Relaxed structures from a DFT study of interstitial O in a stack of amorphous SiO2 between TaN(001) electrodes with 4.0 more O per nm²

They can include metastable forms and reference structures, such as a clean host or a free molecule. Learned potentials proposed many of the starting structures, and made any amorphous part.

A periodic cell (N65O104Si47Ta65), relaxed in r2SCAN:
281
Lattice="11.2093 0 0 0 11.2093 0 0.1542 0.5646 28.8184" pbc="T T T"
N 0.026 0.747 0.041
Ta 10.784 2.937 0.009
N 1.723 3.252 0.045
Ta 9.898 7.307 0.041
N 0.895 7.608 0.046
N 8.616 2.378 0.052
N 6.014 4.199 0.055
N 10.296 5.078 0.146
N 3.362 5.989 0.091
N 7.72 6.838 0.089
Ta 7.199 8.968 0.09
Ta 9.113 0.229 0.226
Ta 2.213 1.033 0.206
N 8.192 4.717 1.616
Ta 5.208 8.612 2.022
N 6.423 2.033 2.093
N 4.031 3.925 2.076
N 1.142 5.321 2.073
N 5.531 6.384 2.092
Ta 2.625 10.278 2.077
Ta 11.052 0.629 2.233
Ta 4.173 1.719 2.188
N 10.82 2.888 2.172
Ta 1.883 3.283 2.226
Ta 3.251 5.966 2.243
N 9.918 7.291 2.214
N 3.04 8.125 2.221
Ta 9.542 9.516 2.152
Ta 6.804 10.951 2.178
N 8.849 0.479 2.309
Ta 8.562 2.66 2.29
Ta 6.205 4.255 2.274
Ta 10.191 5.045 2.304
Ta 7.765 6.675 2.318
Ta 0.961 7.509 2.282
N 7.432 8.844 2.281
N 0.53 9.732 2.278
N 4.699 10.781 2.308
N 1.991 1.135 2.356
N 5.056 8.388 4.226
Ta 6.473 2.223 4.267
Ta 10.594 3.002 4.264
Ta 3.788 3.67 4.265
Ta 1.31 5.611 4.282
Ta 5.705 6.338 4.291
Ta 9.851 7.07 4.342
N 6.924 11.24 4.345
N 0.034 0.95 4.369
N 4.409 1.509 4.37
N 1.567 3.436 4.432
Ta 8.164 4.656 4.42
N 3.528 5.874 4.428
N 0.713 7.779 4.428
N 9.388 9.236 4.357
N 2.576 10.275 4.351
Ta 9.141 0.216 4.496
N 8.578 2.415 4.544
N 5.934 4.254 4.531
Ta 7.16 9.001 4.505
Ta 0.318 9.939 4.546
Ta 4.8 10.528 4.547
Ta 2.2 1.304 4.582
N 7.741 6.86 4.595
Ta 2.935 8.044 4.582
N 10.371 5.048 4.686
N 6.377 1.952 6.479
N 3.817 3.892 6.531
Ta 5.214 8.543 6.501
Ta 6.938 11 6.536
N 9.065 0.489 6.628
Ta 0.037 0.708 6.556
Ta 4.192 1.735 6.567
Ta 1.789 3.227 6.609
N 8.146 4.667 6.594
Ta 3.344 6.06 6.608
N 5.589 6.378 6.554
N 10.024 7.298 6.584
Ta 1.004 7.661 6.588
Ta 9.339 9.472 6.567
Ta 2.492 10.108 6.57
N 1.282 5.461 6.68
N 4.691 10.74 6.709
N 2.146 1.032 6.752
Ta 8.489 2.592 6.809
N 10.773 2.889 6.757
Ta 5.938 4.17 6.777
Ta 7.926 6.735 6.821
N 7.305 8.808 6.754
N 0.318 9.747 6.801
Ta 10.38 5.061 6.932
N 3.142 8.134 6.872
Ta 6.516 2.242 8.645
N 4.318 1.659 8.671
N 5.145 8.539 8.732
N 9.454 9.322 8.75
N 6.834 11.176 8.724
Ta 8.962 0.23 8.817
N 11.188 0.717 8.766
N 1.783 3.356 8.827
Ta 8.271 4.614 8.804
N 3.455 5.968 8.755
Ta 9.88 7.159 8.767
N 0.906 7.591 8.801
N 2.553 10.277 8.771
Ta 2.105 1.283 8.89
Ta 4.077 3.839 8.857
Ta 4.797 10.644 8.86
N 8.704 2.452 8.981
N 6.162 4.38 8.973
N 7.706 6.829 8.967
Ta 7.297 8.999 8.973
Ta 0.458 9.784 8.991
Ta 10.789 2.973 9.1
Ta 1.206 5.386 9.079
Ta 2.921 8.185 9.093
Ta 5.597 6.434 9.241
N 10.299 5.078 9.271
O 2.472 1.287 10.73
O 4.546 10.911 10.741
O 8.786 11.289 10.669
O 4.224 3.793 10.787
O 7.017 9.037 10.816
O 5.4 6.581 10.937
O 3.066 8.423 10.935
O 0.175 9.519 10.871
O 11.013 2.48 11.007
O 1.504 5.431 10.995
O 9.492 7.744 11.522
Si 3.65 0.709 11.689
O 6.787 3.326 11.691
O 9.217 3.965 11.782
Si 5.177 3.293 11.987
Si 10.493 8.967 12.117
O 7.592 5.806 12.229
O 4.704 1.777 12.269
Si 10.077 2.686 12.316
Si 8.575 11.246 12.263
Si 6.583 9.227 12.383
Si 2.009 5.568 12.544
Si 3.581 8.176 12.49
Si 7.838 4.243 12.591
O 5.054 8.838 12.639
O 8.982 1.518 12.677
O 3.243 6.617 12.664
Si 8.484 7.056 12.698
O 7.079 10.756 12.7
O 9.639 10.153 12.782
O 2.802 11.266 12.856
O 7.501 8.209 13.232
O 5.189 4.217 13.295
O 2.642 4.277 13.271
O 0.089 8.327 13.342
O 0.757 5.888 13.499
O 2.734 8.874 13.659
O 10.575 2.991 13.84
O 9.454 6.554 13.865
O 8.159 3.939 14.157
Si 10.995 6.955 14.183
Si 2.616 10.399 14.196
Si 3.914 4.361 14.283
O 1.192 10.611 14.921
Si 9.41 3.212 15.005
O 3.726 3.037 15.172
O 4.313 5.619 15.224
O 3.784 10.806 15.224
O 8.75 1.856 15.631
O 6.158 2.155 15.71
O 11.109 7.014 15.772
O 10.072 4.055 16.219
Si 4.748 2.623 16.355
Si 7.422 1.52 16.497
Si 0.987 10.537 16.573
O 7.072 11.148 16.673
Si 4.838 5.577 16.787
O 11.098 9.325 16.769
Si 3.471 11.069 16.833
O 8.78 7.668 16.905
O 6.167 6.53 16.988
Si 10.423 7.874 16.991
O 0.254 0.619 17.146
O 4.039 1.403 17.135
O 5.124 4.006 17.148
O 3.509 6.003 17.613
O 4.592 10.156 17.58
Si 10.74 3.961 17.732
O 1.029 4.671 17.71
Si 7.343 7.468 17.697
Si 6.173 10.409 17.837
O 7.524 2.177 17.996
O 6.782 8.941 17.992
O 10.766 2.502 18.333
O 10.88 7.348 18.428
Si 2.357 5.254 18.494
Si 0.416 1.104 18.753
O 1.953 1.683 18.797
O 9.747 4.739 18.778
O 7.625 6.832 19.145
O 6.287 11.387 19.131
O 3.136 4.021 19.212
O 0.638 10.641 19.247
Si 7.166 1.515 19.433
O 1.874 6.402 19.52
Si 0.445 7.1 19.827
Si 2.685 2.608 19.862
O 8.536 1.054 20.166
O 11.164 1.317 20.398
O 3.923 1.683 20.368
O 6.316 2.524 20.421
Si 9.777 4.878 20.398
O 0.629 8.452 20.646
O 10.818 6.061 20.727
Si 7.809 6.766 20.735
Si 0.486 10.06 20.748
O 8.299 5.254 20.994
O 1.716 3.064 21.102
O 7.657 10.067 21.135
O 10.254 3.61 21.244
Si 8.827 11.188 21.339
Si 5.122 1.953 21.397
Si 0.213 2.523 21.385
O 8.903 7.805 21.428
O 10.232 10.402 21.429
O 6.578 7.541 21.561
O 1.707 10.399 21.82
Si 7.668 8.718 22.001
O 5.948 0.832 22.257
O 4.268 2.623 22.655
O 8.527 0.714 22.786
O 0.145 1.98 22.906
Si 2.272 10.258 23.317
Si 7.08 1.05 23.403
O 7.669 9.264 23.525
O 3.512 11.323 23.52
Si 3.698 1.703 23.89
O 2.834 8.807 23.853
O 7.082 2.551 24.058
O 1.004 10.494 24.297
Si 0.696 2.269 24.366
O 2.265 1.995 24.533
O 0.719 3.853 24.684
O 6.626 11.342 24.657
O 5.759 4.613 25.021
O 3.983 6.667 24.961
O 8.559 7.583 24.976
O 5.127 9.109 25.025
Si 8.382 9.181 24.97
O 4.708 2.097 25.104
Si 3.741 8.277 25.078
O 9.683 10.129 25.094
Si 6.038 3.018 25.211
O 10.476 5.806 25.159
O 11.034 1.302 25.372
Si 11.108 10.874 25.378
Si 5.96 10.315 25.687
Si 0.268 4.782 25.885
Si 4.851 5.644 25.88
Si 9.372 6.64 25.949
O 7.365 9.581 26.269
O 3.113 8.542 26.602
O 6.617 2.751 26.735
O 8.434 5.556 26.707
O 1.274 5.695 26.811
O 5.107 11.072 26.806
O 10.811 3.73 26.948
O 4.002 4.654 26.87
O 5.711 6.637 26.855
O 0.388 10.418 26.854
O 10.085 7.662 26.979
Ta 8.249 4.933 28.484
Ta 3.166 8.693 28.481
Ta 6.546 2.599 28.631
N 5.277 8.978 28.586
N 2.682 10.72 28.644
Ta 1.401 6.003 28.703
Ta 5.837 6.968 28.733
N 9.513 9.93 28.744
N 4.462 2.142 28.761
Ta 3.954 4.313 28.763
Ta 0.484 10.308 28.753
Ta 4.889 11.108 28.753
N 7.047 11.728 28.804

A periodic cell (N65O105Si47Ta65), relaxed in HSE06:
282
Lattice="11.2093 0 0 0 11.2093 0 0.1542 0.5646 28.8184" pbc="T T T"
Ta 10.782 2.936 0.036
N 6.895 11.151 0.038
N 0.031 0.739 0.083
N 8.607 2.371 0.076
N 1.722 3.25 0.077
N 6.011 4.19 0.075
N 3.357 5.982 0.113
N 7.71 6.838 0.102
Ta 9.886 7.31 0.069
N 0.897 7.612 0.072
Ta 7.184 8.952 0.107
Ta 2.215 1.036 0.237
N 10.275 5.071 0.169
Ta 9.12 0.228 0.257
N 8.168 4.725 1.631
Ta 5.192 8.597 2.025
N 6.422 2.038 2.116
N 4.016 3.9 2.095
N 1.13 5.31 2.101
N 5.528 6.375 2.111
Ta 2.608 10.295 2.105
Ta 4.162 1.691 2.193
N 10.805 2.884 2.201
Ta 1.878 3.265 2.247
N 9.925 7.279 2.231
N 3.031 8.125 2.234
Ta 9.547 9.506 2.167
Ta 6.819 10.948 2.228
N 8.849 0.478 2.325
Ta 11.038 0.631 2.254
Ta 8.552 2.67 2.306
Ta 6.195 4.249 2.292
Ta 10.167 5.029 2.32
Ta 3.249 5.962 2.259
Ta 7.764 6.688 2.327
Ta 0.971 7.497 2.292
N 7.425 8.846 2.267
N 0.528 9.73 2.272
N 4.705 10.764 2.317
N 1.981 1.135 2.384
N 5.056 8.38 4.237
Ta 6.484 2.223 4.281
Ta 10.6 3.001 4.301
Ta 3.772 3.678 4.278
Ta 1.324 5.599 4.269
Ta 5.702 6.324 4.287
Ta 9.82 7.059 4.345
N 0.022 0.935 4.376
N 4.407 1.52 4.372
N 1.566 3.429 4.432
N 0.713 7.749 4.427
N 9.383 9.213 4.362
N 2.57 10.277 4.373
N 6.916 11.24 4.369
Ta 9.145 0.187 4.484
N 8.591 2.383 4.504
N 5.92 4.24 4.534
Ta 8.15 4.665 4.455
N 3.526 5.887 4.456
Ta 7.152 8.992 4.474
Ta 0.304 9.929 4.529
Ta 2.19 1.296 4.582
N 7.725 6.853 4.607
Ta 2.944 8.06 4.593
Ta 4.794 10.529 4.551
N 10.38 5.05 4.665
N 6.355 1.905 6.476
N 5.595 6.368 6.547
Ta 5.237 8.537 6.494
Ta 6.933 10.988 6.528
N 9.091 0.462 6.602
Ta 0.086 0.752 6.553
Ta 4.19 1.724 6.553
Ta 1.757 3.191 6.589
N 3.844 3.858 6.585
N 8.267 4.654 6.606
Ta 3.346 6.054 6.63
N 10.011 7.25 6.594
Ta 1.005 7.672 6.579
Ta 9.332 9.459 6.557
Ta 2.505 10.07 6.576
N 2.192 1.011 6.738
Ta 8.434 2.558 6.704
N 10.748 2.89 6.728
N 1.32 5.463 6.658
N 7.31 8.807 6.734
N 4.694 10.727 6.709
Ta 6.051 4.148 6.753
N 0.319 9.769 6.769
Ta 10.472 5.041 6.923
Ta 7.888 6.729 6.854
N 3.155 8.114 6.879
N 4.303 1.681 8.648
Ta 6.428 2.292 8.615
N 11.188 0.737 8.74
N 3.472 5.937 8.733
N 5.129 8.548 8.727
N 9.445 9.332 8.742
N 6.843 11.186 8.708
Ta 8.933 0.202 8.776
N 8.662 2.495 8.812
N 1.77 3.337 8.787
Ta 8.232 4.692 8.762
Ta 9.836 7.182 8.759
N 0.891 7.584 8.775
N 2.565 10.296 8.76
Ta 4.835 10.644 8.838
Ta 2.073 1.274 8.857
Ta 4.099 3.831 8.925
N 6.126 4.424 8.959
Ta 1.188 5.38 9.021
N 7.691 6.852 9.036
Ta 7.277 8.992 8.98
Ta 0.471 9.773 8.961
Ta 10.756 3.038 9.055
Ta 2.867 8.227 9.089
N 10.253 5.129 9.241
Ta 5.589 6.471 9.237
O 8.772 11.367 10.634
O 2.459 1.317 10.687
O 4.531 10.946 10.71
O 4.217 3.766 10.812
O 6.994 9.082 10.812
O 0.153 9.517 10.832
O 5.366 6.595 10.922
O 3.045 8.443 10.927
O 10.959 2.533 10.954
O 1.523 5.417 10.958
O 9.459 7.768 11.523
Si 3.609 0.714 11.66
O 6.759 3.339 11.737
O 9.172 3.995 11.762
Si 5.159 3.272 12.039
Si 10.474 8.988 12.086
Si 8.567 11.287 12.227
O 4.654 1.766 12.293
Si 10.055 2.73 12.282
O 7.563 5.84 12.26
Si 6.558 9.273 12.375
Si 1.99 5.584 12.51
Si 3.553 8.211 12.488
Si 7.82 4.279 12.604
O 5.03 8.875 12.624
O 8.989 1.547 12.669
O 3.204 6.655 12.668
Si 8.454 7.098 12.706
O 9.626 10.186 12.729
O 7.074 10.798 12.677
O 2.698 11.269 12.78
O 7.47 8.254 13.226
O 5.151 4.222 13.32
O 2.611 4.32 13.307
O 0.074 8.363 13.315
O 0.701 5.913 13.408
O 2.719 8.919 13.663
O 10.585 3.053 13.79
O 9.43 6.622 13.876
Si 10.988 6.984 14.142
O 8.178 3.99 14.161
Si 2.545 10.453 14.16
Si 3.881 4.368 14.314
O 1.129 10.655 14.902
Si 9.454 3.278 14.981
O 3.754 10.95 15.098
O 3.752 3.026 15.19
O 4.285 5.615 15.261
O 8.814 1.927 15.611
O 6.204 2.103 15.74
O 11.158 7.01 15.726
O 10.133 4.092 16.201
Si 4.795 2.608 16.354
Si 7.526 1.546 16.496
Si 0.788 10.507 16.518
O 7.34 11.15 16.648
O 10.897 9.324 16.669
Si 3.712 11.04 16.724
Si 4.842 5.562 16.808
O 8.809 7.472 16.908
O 6.164 6.521 16.99
Si 10.418 7.811 16.951
O 4.092 1.375 17.134
O 5.159 3.991 17.142
O 2.309 10.356 17.144
O 0.146 0.595 17.158
O 4.893 10.116 17.281
Si 10.766 3.973 17.728
O 1.054 4.677 17.725
O 3.54 5.976 17.668
Si 7.375 7.393 17.704
Si 6.404 10.385 17.748
O 7.583 2.191 17.999
O 6.988 8.925 17.974
O 10.784 2.519 18.329
O 10.987 7.372 18.374
Si 2.375 5.232 18.53
Si 0.383 1.088 18.759
O 1.93 1.644 18.799
O 9.759 4.756 18.757
O 6.359 11.359 19.044
O 3.133 3.975 19.224
O 7.557 6.778 19.173
O 0.543 10.642 19.271
Si 7.193 1.499 19.414
O 1.895 6.372 19.565
Si 0.477 7.113 19.81
Si 2.674 2.558 19.861
O 8.533 1.038 20.189
O 11.135 1.332 20.407
O 3.919 1.637 20.36
O 6.303 2.483 20.383
Si 9.784 4.902 20.376
O 0.64 8.457 20.64
O 10.794 6.108 20.688
Si 7.787 6.745 20.756
Si 0.459 10.058 20.766
O 8.309 5.244 21.001
O 1.731 3.017 21.116
O 10.292 3.653 21.219
O 7.639 10.062 21.165
Si 5.121 1.928 21.377
Si 0.21 2.534 21.386
O 8.881 7.799 21.413
Si 8.815 11.178 21.367
O 10.215 10.391 21.471
O 6.571 7.521 21.599
O 1.681 10.388 21.843
Si 7.661 8.706 22.016
O 5.954 0.835 22.259
O 4.278 2.611 22.63
O 8.516 0.714 22.805
O 11.305 2.041 22.921
Si 2.273 10.245 23.329
Si 7.07 1.049 23.417
O 7.689 9.242 23.541
O 3.517 11.307 23.508
Si 3.702 1.691 23.861
O 2.84 8.801 23.88
O 7.075 2.539 24.092
O 1.023 10.482 24.33
Si 0.696 2.283 24.366
O 2.261 1.988 24.465
O 0.759 3.849 24.749
O 6.611 11.325 24.653
O 3.978 6.66 24.996
O 8.593 7.583 25.001
Si 8.404 9.177 24.982
O 4.693 2.087 25.09
O 5.742 4.599 25.052
Si 3.74 8.27 25.107
O 5.126 9.098 25.056
O 9.699 10.129 25.111
Si 6.02 3.004 25.233
O 10.484 5.788 25.201
O 11.054 1.302 25.373
Si 11.121 10.877 25.395
Si 5.969 10.303 25.698
Si 0.281 4.777 25.936
Si 4.843 5.634 25.912
Si 9.386 6.634 25.981
O 7.379 9.58 26.27
O 3.122 8.537 26.636
O 8.439 5.561 26.74
O 6.588 2.738 26.764
O 5.139 11.065 26.83
O 3.996 4.645 26.905
O 1.267 5.69 26.87
O 5.701 6.617 26.89
O 0.385 10.439 26.883
O 10.814 3.718 26.986
O 10.093 7.652 27.015
Ta 8.259 4.929 28.509
Ta 3.196 8.693 28.508
N 5.295 8.965 28.58
Ta 6.532 2.604 28.657
N 2.701 10.714 28.694
N 4.46 2.126 28.782
Ta 3.962 4.302 28.787
Ta 1.39 6.009 28.762
Ta 5.823 6.956 28.765
N 9.507 9.934 28.77
Ta 0.483 10.287 28.774
Ta 4.913 11.08 28.773

A periodic cell (N65O104Si47Ta65), relaxed in HSE06:
281
Lattice="11.2093 0 0 0 11.2093 0 0.1542 0.5646 28.8184" pbc="T T T"
Ta 10.78 2.916 0.033
N 6.901 11.145 0.038
N 0.045 0.73 0.08
N 8.609 2.361 0.073
N 1.73 3.248 0.084
N 6.031 4.181 0.072
N 3.36 5.968 0.109
N 7.717 6.837 0.1
Ta 9.895 7.315 0.064
N 0.905 7.604 0.066
Ta 7.191 8.946 0.102
Ta 2.234 1.036 0.234
N 10.282 5.063 0.165
Ta 9.131 0.229 0.254
N 8.173 4.723 1.631
Ta 5.196 8.589 2.02
N 6.429 2.032 2.117
N 4.022 3.89 2.091
N 1.134 5.301 2.1
N 5.532 6.367 2.107
Ta 2.612 10.289 2.102
Ta 11.044 0.623 2.249
Ta 4.172 1.681 2.186
N 10.81 2.875 2.198
Ta 1.885 3.256 2.249
N 9.93 7.271 2.225
N 3.036 8.116 2.226
Ta 9.556 9.498 2.163
Ta 6.826 10.941 2.226
N 8.855 0.47 2.323
Ta 8.558 2.664 2.305
Ta 6.202 4.243 2.288
Ta 10.173 5.021 2.317
Ta 3.254 5.951 2.255
Ta 7.767 6.684 2.324
Ta 0.977 7.491 2.287
N 7.43 8.841 2.261
N 0.537 9.723 2.271
N 4.711 10.755 2.312
N 1.989 1.128 2.383
N 5.058 8.374 4.233
Ta 6.49 2.216 4.283
Ta 10.608 2.992 4.298
Ta 3.773 3.671 4.275
Ta 1.327 5.593 4.267
Ta 5.707 6.318 4.282
Ta 9.825 7.051 4.338
N 0.028 0.926 4.374
N 4.411 1.515 4.368
N 1.569 3.423 4.434
N 0.716 7.743 4.423
N 9.389 9.205 4.357
N 2.577 10.27 4.37
N 6.921 11.233 4.365
Ta 9.15 0.178 4.48
N 8.598 2.376 4.501
N 5.922 4.234 4.529
Ta 8.154 4.659 4.451
N 3.53 5.881 4.452
Ta 7.158 8.983 4.468
Ta 0.311 9.921 4.526
Ta 4.801 10.524 4.546
Ta 2.193 1.289 4.583
N 7.731 6.845 4.603
Ta 2.946 8.051 4.588
N 10.383 5.041 4.662
N 6.359 1.894 6.475
N 5.599 6.361 6.542
Ta 5.247 8.531 6.487
Ta 6.937 10.98 6.523
N 9.094 0.454 6.596
Ta 0.09 0.742 6.551
Ta 4.189 1.714 6.551
Ta 1.761 3.182 6.59
N 3.847 3.852 6.581
N 8.271 4.646 6.6
Ta 3.346 6.046 6.625
N 10.015 7.241 6.586
Ta 1.008 7.662 6.575
Ta 9.34 9.451 6.552
Ta 2.509 10.064 6.571
N 2.192 1.004 6.747
Ta 8.439 2.551 6.699
N 10.752 2.88 6.731
Ta 6.056 4.139 6.746
N 1.322 5.453 6.653
N 7.32 8.799 6.728
N 4.697 10.719 6.703
Ta 7.892 6.719 6.848
N 0.326 9.76 6.769
Ta 10.474 5.032 6.919
N 3.162 8.107 6.867
N 4.305 1.671 8.649
Ta 6.426 2.284 8.612
N 11.191 0.728 8.742
N 3.47 5.93 8.728
N 5.135 8.536 8.719
N 9.45 9.32 8.737
N 6.85 11.176 8.701
Ta 8.938 0.19 8.769
N 8.662 2.485 8.807
N 1.769 3.322 8.793
Ta 8.225 4.682 8.755
Ta 9.843 7.167 8.751
N 0.888 7.577 8.77
N 2.568 10.285 8.755
Ta 4.846 10.631 8.83
Ta 2.077 1.254 8.871
Ta 4.097 3.822 8.919
N 6.122 4.415 8.95
Ta 1.181 5.372 9.015
N 7.695 6.843 9.029
Ta 7.28 8.981 8.977
Ta 0.47 9.766 8.967
Ta 10.756 3.028 9.062
Ta 2.867 8.213 9.066
N 10.246 5.113 9.236
Ta 5.591 6.462 9.228
O 8.772 11.351 10.624
O 2.469 1.271 10.702
O 4.553 10.924 10.704
O 4.21 3.777 10.805
O 7.004 9.064 10.809
O 0.155 9.514 10.838
O 5.374 6.584 10.914
O 3.055 8.432 10.902
O 10.945 2.52 10.962
O 1.481 5.429 10.958
O 9.46 7.774 11.535
Si 3.653 0.703 11.66
O 6.769 3.373 11.72
O 9.193 4.014 11.792
Si 5.17 3.289 12.022
Si 10.469 8.997 12.096
O 4.707 1.769 12.247
Si 8.551 11.286 12.216
Si 10.041 2.72 12.294
O 7.562 5.847 12.276
Si 6.561 9.262 12.37
Si 1.97 5.594 12.502
Si 3.563 8.189 12.457
O 8.941 1.557 12.644
Si 7.827 4.287 12.615
O 3.211 6.636 12.633
O 5.035 8.855 12.611
Si 8.458 7.102 12.717
O 9.622 10.202 12.728
O 7.061 10.793 12.663
O 2.813 11.283 12.843
O 7.476 8.26 13.236
O 5.139 4.222 13.311
O 2.593 4.319 13.272
O 11.266 8.382 13.336
O 0.717 5.944 13.444
O 2.715 8.894 13.621
O 10.555 2.989 13.818
O 9.431 6.613 13.883
O 8.16 3.966 14.171
Si 10.978 7.003 14.165
Si 2.612 10.41 14.178
Si 3.858 4.391 14.287
O 1.199 10.639 14.919
Si 9.408 3.215 14.999
O 3.683 3.063 15.171
O 4.274 5.641 15.225
O 3.782 10.788 15.211
O 8.726 1.872 15.623
O 6.137 2.178 15.706
O 11.113 7.051 15.752
O 10.1 4.035 16.209
Si 4.72 2.64 16.337
Si 7.398 1.535 16.486
Si 0.995 10.561 16.57
O 7.041 11.166 16.649
Si 4.827 5.593 16.778
O 11.113 9.348 16.768
Si 3.461 11.073 16.812
O 8.788 7.686 16.907
O 6.168 6.533 16.963
Si 10.43 7.899 16.98
O 4.016 1.409 17.099
O 5.099 4.02 17.13
O 0.268 0.63 17.168
O 3.517 6.024 17.625
O 4.576 10.172 17.574
Si 10.762 3.965 17.724
O 1.045 4.686 17.705
Si 7.338 7.478 17.673
Si 6.158 10.417 17.815
O 6.769 8.95 17.941
O 7.513 2.171 17.991
O 10.796 2.518 18.346
O 10.898 7.369 18.409
Si 2.363 5.273 18.498
Si 0.437 1.119 18.773
O 1.97 1.7 18.818
O 9.76 4.75 18.754
O 7.595 6.856 19.131
O 6.29 11.376 19.118
O 3.134 4.046 19.228
O 0.666 10.665 19.27
Si 7.166 1.502 19.427
O 1.875 6.42 19.519
Si 0.448 7.12 19.813
Si 2.69 2.633 19.879
O 8.533 1.039 20.16
O 11.173 1.336 20.415
O 3.931 1.715 20.381
O 6.328 2.51 20.42
Si 9.779 4.897 20.371
O 0.627 8.466 20.637
O 10.81 6.083 20.703
Si 7.797 6.774 20.715
Si 0.494 10.07 20.76
O 8.295 5.264 20.955
O 1.719 3.084 21.114
O 10.259 3.637 21.221
O 7.655 10.068 21.156
Si 8.826 11.188 21.342
Si 5.135 1.96 21.404
Si 0.213 2.553 21.389
O 8.895 7.805 21.404
O 10.233 10.41 21.424
O 6.58 7.541 21.564
O 1.704 10.38 21.851
Si 7.673 8.711 22.005
O 5.956 0.842 22.268
O 4.287 2.62 22.667
O 8.529 0.719 22.785
O 0.126 2.046 22.921
Si 2.289 10.242 23.34
Si 7.086 1.046 23.414
O 7.7 9.237 23.533
O 3.529 11.307 23.523
Si 3.716 1.687 23.889
O 2.851 8.796 23.887
O 7.092 2.532 24.098
O 1.033 10.482 24.332
Si 0.712 2.28 24.374
O 2.275 1.978 24.502
O 6.634 11.315 24.649
O 0.774 3.848 24.748
O 3.991 6.652 24.993
O 8.606 7.577 24.99
Si 8.415 9.171 24.974
O 4.714 2.075 25.113
O 5.757 4.59 25.052
Si 3.755 8.262 25.11
O 5.14 9.09 25.052
O 9.708 10.125 25.101
Si 6.04 2.997 25.241
O 10.495 5.782 25.201
O 11.056 1.299 25.37
Si 11.129 10.873 25.394
Si 5.985 10.295 25.693
Si 0.292 4.773 25.936
Si 4.855 5.625 25.908
Si 9.395 6.631 25.977
O 7.393 9.57 26.265
O 3.138 8.527 26.638
O 8.448 5.56 26.739
O 6.612 2.737 26.77
O 5.153 11.055 26.825
O 4.007 4.636 26.901
O 1.275 5.686 26.873
O 5.712 6.608 26.888
O 0.39 10.433 26.881
O 10.825 3.709 26.984
O 10.1 7.651 27.011
Ta 8.295 4.922 28.509
Ta 3.211 8.686 28.512
N 5.309 8.956 28.575
Ta 6.526 2.595 28.661
N 2.71 10.707 28.695
N 4.471 2.112 28.771
Ta 3.977 4.296 28.783
Ta 1.393 6.009 28.764
Ta 5.833 6.944 28.762
N 9.508 9.936 28.763
Ta 0.487 10.276 28.773
Ta 4.923 11.069 28.767
